Relaxed structures from a DFT study of interstitial F in amorphous In-Ga-Zn oxide (In:Ga:Zn = 2:1:2)

They can include metastable forms and reference structures, such as a clean host or a free molecule. Learned potentials proposed many of the starting structures, and made any amorphous part.

A periodic cell (FGa14In28O91Zn28, charge -1), relaxed in r2SCAN:
162
Lattice="12.618 0 0 0 12.618 0 0 0 12.618" pbc="T T T"
O 8.681 6.66 0.079
In 1.558 9.297 0.088
O 4.316 10.489 0.089
Zn 6.046 4.34 0.173
Ga 6.963 7.248 0.383
O 11.387 5.974 0.493
O 4.582 3.214 0.721
In 10.63 7.915 0.707
O 9.474 9.807 0.731
O 7.82 3.644 0.779
In 9.769 4.73 0.88
O 2.982 7.974 0.899
O 12.238 12.538 0.954
O 5.698 6.03 1.118
Zn 5.275 1.545 1.234
O 12.28 9.301 1.162
O 1.483 5.12 1.278
O 6.589 8.694 1.424
O 7.231 11.628 1.396
Ga 8.306 0.555 1.48
O 1.672 2.375 1.645
In 10.931 11.072 1.551
Zn 3.102 3.847 1.701
Ga 7.882 9.921 1.693
In 4.137 9.522 1.91
O 2.101 10.547 1.918
In 1.895 0.203 2.064
Zn 11.62 1.32 2.231
O 6.972 1.548 2.28
O 11.227 3.226 2.284
Zn 2.32 6.655 2.296
O 4.27 0.321 2.353
Zn 0.458 3.89 2.426
O 9.825 0.233 2.474
Ga 7.598 3.339 2.682
O 8.899 4.914 2.785
O 10.326 7.629 2.776
Zn 5.973 11.949 2.917
O 3.448 5.215 3.128
Zn 5.364 5.681 3.162
In 0.718 9.501 3.155
O 3.907 7.951 3.39
O 8.538 9.957 3.408
O 0.322 0.541 3.485
O 1.013 7.486 3.488
O 5.215 10.276 3.517
F 3.522 2.787 3.646
O 11.494 10.544 3.559
O 6.286 4.033 3.759
Ga 9.526 6.309 3.753
Zn 10.41 3.508 4.051
Zn 4.385 1.115 4.15
O 8.617 2.588 4.172
Zn 8.937 0.641 4.292
In 10.209 9.045 4.347
O 0.89 4.468 4.389
O 6.168 6.881 4.441
Ga 5.383 8.609 4.453
Ga 2.76 4.278 4.637
O 7.247 12.179 4.554
O 10.837 5.436 4.724
O 3.03 12.52 4.777
Zn 2.961 7.438 5.036
O 1.216 10.334 5.025
Ga 7.812 10.465 5.028
In 0.045 6.448 5.067
O 8.919 7.377 5.129
In 12.12 12.041 5.064
In 7.035 3.259 5.596
O 10.189 0.231 5.659
O 5.452 1.702 5.678
O 6.695 9.239 5.683
Ga 7.371 6.739 5.843
O 11.541 8.271 5.81
In 3.215 10.724 5.77
O 10.951 3.099 5.91
O 3.44 5.557 5.891
O 4.102 8.825 5.908
O 2.427 2.921 5.958
O 9.35 10.072 6.042
Zn 2.176 0.92 6.076
Zn 6.218 12.553 6.207
O 1.511 7.398 6.299
In 0.341 3.218 6.44
O 8.151 5.009 6.36
O 0.306 0.897 6.485
In 10.27 5.006 6.814
In 0.594 9.277 6.827
O 4.899 11.324 6.934
Zn 10.005 1.828 7.023
O 12.51 5.333 7.071
O 11.912 11.055 7.094
O 8.056 2.202 7.232
Zn 4.9 5.777 7.175
Zn 5.49 9.322 7.236
Zn 9.639 11.621 7.241
In 4.279 2.631 7.283
O 6.339 7.077 7.305
O 5.848 4.035 7.36
Zn 2.185 5.737 7.419
O 7.587 12.035 7.529
In 10.223 8.673 7.553
O 2.167 10.389 7.647
O 3.011 1.026 7.883
Ga 12.324 0.024 8.041
O 10.305 6.672 8.165
O 10.521 0.426 8.442
O 2.91 3.9 8.389
O 0.063 2.686 8.481
O 9.93 3.778 8.531
Zn 4.402 12.359 8.471
Ga 7.46 1.046 8.601
In 7.799 4.108 8.56
Ga 12.25 6.5 8.636
O 12.218 8.458 8.605
O 5.577 1.309 8.725
O 9.323 9.932 8.896
O 1.48 6.416 9.033
O 4.305 6.371 9.021
O 6.037 9.25 9.062
Zn 7.527 10.654 9.057
In 1.844 2.136 9.309
O 0.881 0.028 9.506
In 6.224 7.123 9.453
In 2.199 10.733 9.635
O 7.883 5.91 9.668
O 8.19 12.587 9.944
O 7.54 2.542 9.98
In 11.442 3.389 10.09
In 3.72 4.638 10.143
O 11.741 5.599 10.211
O 4.058 11.538 10.164
Ga 9.968 0.237 10.332
Ga 2.365 7.344 10.304
Zn 12.117 8.904 10.515
O 3.151 8.958 10.473
In 9.715 6.207 10.608
In 5.46 2.197 10.675
O 3.307 2.481 10.767
O 11.216 1.451 10.947
O 5.628 4.282 10.873
In 5.205 9.71 10.997
Zn 9.338 9.913 11.026
O 0.739 10.413 11.124
O 0.743 3.514 11.244
O 10.407 8.213 11.161
O 7.32 10.353 11.16
O 10.694 11.372 11.151
O 9.836 4.107 11.468
O 2.875 5.945 11.489
O 5.783 7.616 11.52
O 0.818 7.66 11.461
In 12.603 12.442 11.523
Zn 8.527 2.677 11.673
Zn 7.218 12.188 11.749
O 5.579 0.657 12.048
In 0.553 5.533 12.021
Zn 3.839 12.268 12.04
Zn 1.918 2.35 12.317
O 2.063 0.319 12.422
O 8.651 0.878 12.357
Zn 4.23 6.785 12.604

A periodic cell (FGa14In28O91Zn28, charge -1), relaxed in HSE06:
162
Lattice="12.618 0 0 0 12.618 0 0 0 12.618" pbc="T T T"
O 8.654 6.682 0.05
In 1.513 9.292 0.121
O 4.33 10.48 0.08
Zn 6.009 4.34 0.186
Ga 6.94 7.257 0.359
O 11.353 5.985 0.517
In 10.625 7.929 0.693
O 9.499 9.825 0.723
O 4.572 3.203 0.752
O 7.796 3.663 0.773
In 9.651 4.841 0.805
O 2.958 7.985 0.893
O 12.209 12.507 0.93
O 5.682 6.047 1.103
Zn 5.3 1.543 1.241
O 12.273 9.292 1.192
O 1.475 5.126 1.302
O 6.618 8.702 1.393
O 7.252 11.629 1.382
Ga 8.327 0.549 1.468
In 10.94 11.057 1.604
O 1.692 2.358 1.662
Zn 3.101 3.835 1.742
Ga 7.9 9.923 1.676
In 4.11 9.526 1.896
O 2.091 10.54 1.921
In 1.907 0.196 2.04
Zn 11.65 1.283 2.241
O 7.011 1.554 2.274
Zn 2.313 6.659 2.317
O 4.286 0.323 2.369
O 11.292 3.158 2.375
O 9.829 0.208 2.472
Zn 0.463 3.887 2.45
Ga 7.629 3.337 2.685
O 8.936 4.896 2.764
O 10.317 7.63 2.76
Zn 5.984 11.93 2.892
O 3.447 5.217 3.151
Zn 5.369 5.662 3.16
In 0.733 9.503 3.183
O 3.874 7.974 3.383
O 8.567 9.964 3.386
O 0.356 0.448 3.469
O 1.004 7.495 3.516
O 5.247 10.246 3.455
O 11.506 10.514 3.587
F 3.53 2.803 3.701
Ga 9.553 6.293 3.734
O 6.327 4.037 3.764
Zn 10.435 3.499 4.076
Zn 4.382 1.116 4.166
O 8.63 2.583 4.189
Zn 8.93 0.625 4.27
In 10.207 9.019 4.345
O 0.897 4.498 4.425
O 6.141 6.884 4.438
Ga 5.366 8.613 4.431
O 7.242 12.16 4.551
Ga 2.753 4.301 4.668
O 10.837 5.441 4.746
O 3.062 12.512 4.835
Zn 2.957 7.45 5.046
O 1.228 10.324 5.046
Ga 7.818 10.447 4.995
In 0.045 6.445 5.089
O 8.905 7.367 5.08
In 12.131 12.02 5.072
O 10.194 0.201 5.63
In 7.057 3.253 5.598
O 6.686 9.242 5.647
O 5.47 1.702 5.69
Ga 7.37 6.741 5.815
O 11.533 8.265 5.819
In 3.203 10.73 5.828
O 3.455 5.571 5.905
O 4.097 8.845 5.891
O 2.406 2.941 5.984
O 10.966 3.114 5.952
O 9.341 10.05 6.025
Zn 2.158 0.951 6.066
Zn 6.218 12.537 6.207
O 1.507 7.398 6.313
O 8.155 5.015 6.353
O 0.295 0.892 6.496
In 0.342 3.254 6.49
In 10.26 5.015 6.833
In 0.592 9.264 6.829
Zn 10.013 1.774 6.955
O 4.906 11.31 6.956
O 12.474 5.353 7.084
O 11.917 11.033 7.078
O 8.088 2.212 7.244
Zn 4.956 5.749 7.152
Zn 5.507 9.307 7.215
Zn 9.622 11.601 7.233
In 4.294 2.623 7.283
O 5.874 4.007 7.345
O 6.358 7.089 7.285
Zn 2.26 5.796 7.457
In 10.234 8.682 7.549
O 7.585 12.053 7.539
O 2.142 10.382 7.671
O 3.023 1.026 7.873
Ga 12.335 12.602 8.034
O 10.286 6.698 8.18
O 10.541 0.418 8.405
O 2.943 3.882 8.396
O 0.099 2.731 8.517
Zn 4.405 12.359 8.479
Ga 7.46 1.066 8.604
O 9.926 3.866 8.584
In 7.806 4.108 8.562
Ga 12.257 6.5 8.637
O 12.219 8.455 8.606
O 5.574 1.311 8.734
O 9.32 9.947 8.858
O 4.333 6.325 8.978
O 1.483 6.432 9.044
Zn 7.52 10.658 9.049
O 6.029 9.24 9.057
In 1.867 2.11 9.284
In 6.207 7.128 9.43
O 0.879 0.01 9.502
O 7.852 5.914 9.656
In 2.199 10.707 9.653
O 8.213 0.004 9.935
O 7.512 2.561 9.978
In 11.452 3.406 10.113
In 3.707 4.649 10.139
O 11.742 5.62 10.214
O 4.043 11.523 10.162
Ga 9.996 0.239 10.275
Ga 2.306 7.352 10.355
In 9.716 6.215 10.504
O 3.147 8.937 10.455
Zn 12.098 8.91 10.515
In 5.432 2.2 10.67
O 3.272 2.478 10.767
O 11.225 1.448 10.917
O 5.584 4.261 10.891
In 5.203 9.707 10.988
Zn 9.339 9.929 11.003
O 10.384 8.211 11.148
O 0.749 10.4 11.139
O 7.311 10.381 11.125
O 10.718 11.365 11.066
O 0.689 3.543 11.317
O 9.818 4.135 11.449
O 2.869 5.948 11.482
O 5.77 7.625 11.497
O 0.784 7.656 11.498
In 12.589 12.428 11.515
Zn 8.522 2.687 11.662
Zn 7.23 12.217 11.731
O 5.569 0.67 12.036
Zn 3.837 12.258 12.034
In 0.51 5.529 12.072
Zn 1.894 2.354 12.326
O 2.052 0.309 12.429
O 8.652 0.896 12.356
Zn 4.215 6.808 12.592

A periodic cell (Ga14In28O91Zn28), relaxed in r2SCAN:
161
Lattice="12.618 0 0 0 12.618 0 0 0 12.618" pbc="T T T"
O 4.136 10.421 0.032
Zn 5.967 4.362 0.065
O 8.585 6.735 0.085
In 1.574 9.366 0.148
Ga 6.853 7.26 0.346
O 4.553 3.171 0.633
O 11.325 5.962 0.612
In 10.593 7.919 0.697
O 9.421 9.805 0.712
O 7.705 3.682 0.762
In 9.545 4.893 0.802
O 2.932 7.917 0.884
O 12.198 12.481 0.99
O 5.622 6.014 1.093
Zn 5.356 1.565 1.218
O 12.275 9.279 1.205
O 1.493 5.119 1.352
O 6.473 8.735 1.359
O 7.16 11.613 1.426
Ga 8.3 0.494 1.507
In 10.904 11.016 1.583
O 1.796 2.334 1.74
Zn 3.117 3.82 1.659
Ga 7.824 9.909 1.682
In 4.198 9.409 1.851
Zn 0.365 3.736 2.038
O 2.13 10.507 1.994
In 2.02 0.157 2.237
Zn 11.611 1.201 2.3
O 7.017 1.554 2.286
O 11.281 3.084 2.422
Zn 2.376 6.609 2.351
O 9.805 0.147 2.51
O 4.314 0.5 2.457
Ga 7.606 3.34 2.689
O 8.871 4.913 2.779
O 10.356 7.616 2.78
Zn 5.902 11.956 2.972
O 3.473 4.981 3.182
Zn 5.379 5.64 3.161
In 0.706 9.451 3.184
O 3.959 7.798 3.316
O 8.521 9.843 3.376
O 5.162 10.236 3.494
O 0.36 0.502 3.55
O 1.117 7.437 3.639
O 11.489 10.514 3.59
Ga 9.599 6.265 3.749
O 6.249 3.96 3.769
Zn 10.485 3.468 4.146
Zn 4.359 1.335 4.231
O 8.662 2.579 4.18
Zn 8.918 0.619 4.288
O 6.229 6.869 4.379
Ga 5.379 8.563 4.416
In 10.223 9.005 4.362
O 7.273 12.103 4.517
O 3.008 12.525 4.636
O 10.895 5.396 4.722
Ga 2.837 4.37 4.804
O 1.008 4.427 5.023
Zn 2.885 7.513 4.978
O 1.215 10.321 5.028
Ga 7.823 10.397 4.984
In 12.102 12.021 5.08
In 0.046 6.434 5.236
O 9.008 7.339 5.151
O 3.224 2.65 5.297
In 7.135 3.241 5.609
O 10.176 0.207 5.663
O 5.68 1.618 5.661
O 6.708 9.17 5.65
In 3.218 10.766 5.706
Ga 7.402 6.802 5.806
O 4.08 8.838 5.823
Zn 2.084 1.011 5.854
O 3.538 5.701 5.897
O 11.557 8.288 5.87
O 9.351 10.07 6.03
O 10.846 3.157 6.071
Zn 6.289 12.474 6.188
O 8.123 5.042 6.311
O 1.534 7.462 6.394
O 0.304 1.062 6.53
In 0.203 3.385 6.691
In 10.146 5.088 6.903
In 0.602 9.322 6.86
O 4.922 11.279 6.865
Zn 9.967 1.739 6.987
Zn 5.086 5.666 7.042
O 11.953 11.103 7.073
In 4.41 2.503 7.197
O 12.26 5.456 7.193
Zn 5.468 9.287 7.186
O 6.359 7.094 7.278
Zn 9.587 11.602 7.282
O 8.095 2.212 7.351
O 5.92 3.958 7.375
Zn 2.535 6.218 7.537
In 10.22 8.715 7.58
O 2.208 10.414 7.621
O 7.575 12.028 7.577
O 3.028 0.927 7.653
Ga 12.324 0.052 8.031
O 2.896 3.707 8.171
O 10.175 6.779 8.301
O 10.532 0.422 8.443
Zn 4.39 12.281 8.404
Ga 7.426 1.03 8.661
O 0.091 2.765 8.663
O 9.866 4.008 8.733
In 7.741 4.063 8.68
Ga 12.233 6.541 8.725
O 12.236 8.489 8.665
O 5.529 1.257 8.753
O 4.228 6.274 8.816
O 9.323 10.017 8.881
O 5.979 9.229 9.033
In 1.914 1.944 9.133
O 1.468 6.343 9.096
Zn 7.483 10.62 9.067
In 6.102 7.097 9.411
O 0.887 0.004 9.486
In 2.172 10.692 9.616
O 7.729 5.886 9.741
In 3.53 4.603 9.976
O 8.209 12.581 9.973
O 7.432 2.505 10.08
O 4.018 11.536 10.133
Ga 9.993 0.193 10.323
In 11.425 3.411 10.251
O 11.729 5.643 10.295
In 9.661 6.207 10.435
Ga 2.206 7.36 10.411
O 3.12 8.903 10.372
Zn 12.036 9.007 10.57
In 5.335 2.204 10.693
O 3.159 2.478 10.711
O 5.444 4.299 10.777
O 11.214 1.41 10.971
In 5.14 9.701 10.962
Zn 9.285 9.915 11.055
O 7.251 10.354 11.145
O 10.726 11.312 11.116
O 10.351 8.21 11.16
O 0.758 10.431 11.155
O 2.8 5.888 11.444
O 9.75 4.118 11.492
O 5.672 7.598 11.48
O 0.538 3.536 11.614
O 0.738 7.709 11.552
In 12.606 12.441 11.573
Zn 8.486 2.643 11.733
Zn 7.192 12.205 11.733
O 5.521 0.635 12.043
Zn 3.787 12.254 12.017
In 0.47 5.588 12.118
Zn 1.876 2.3 12.328
O 8.636 0.842 12.392
O 2.04 0.305 12.487
Zn 4.148 6.714 12.553
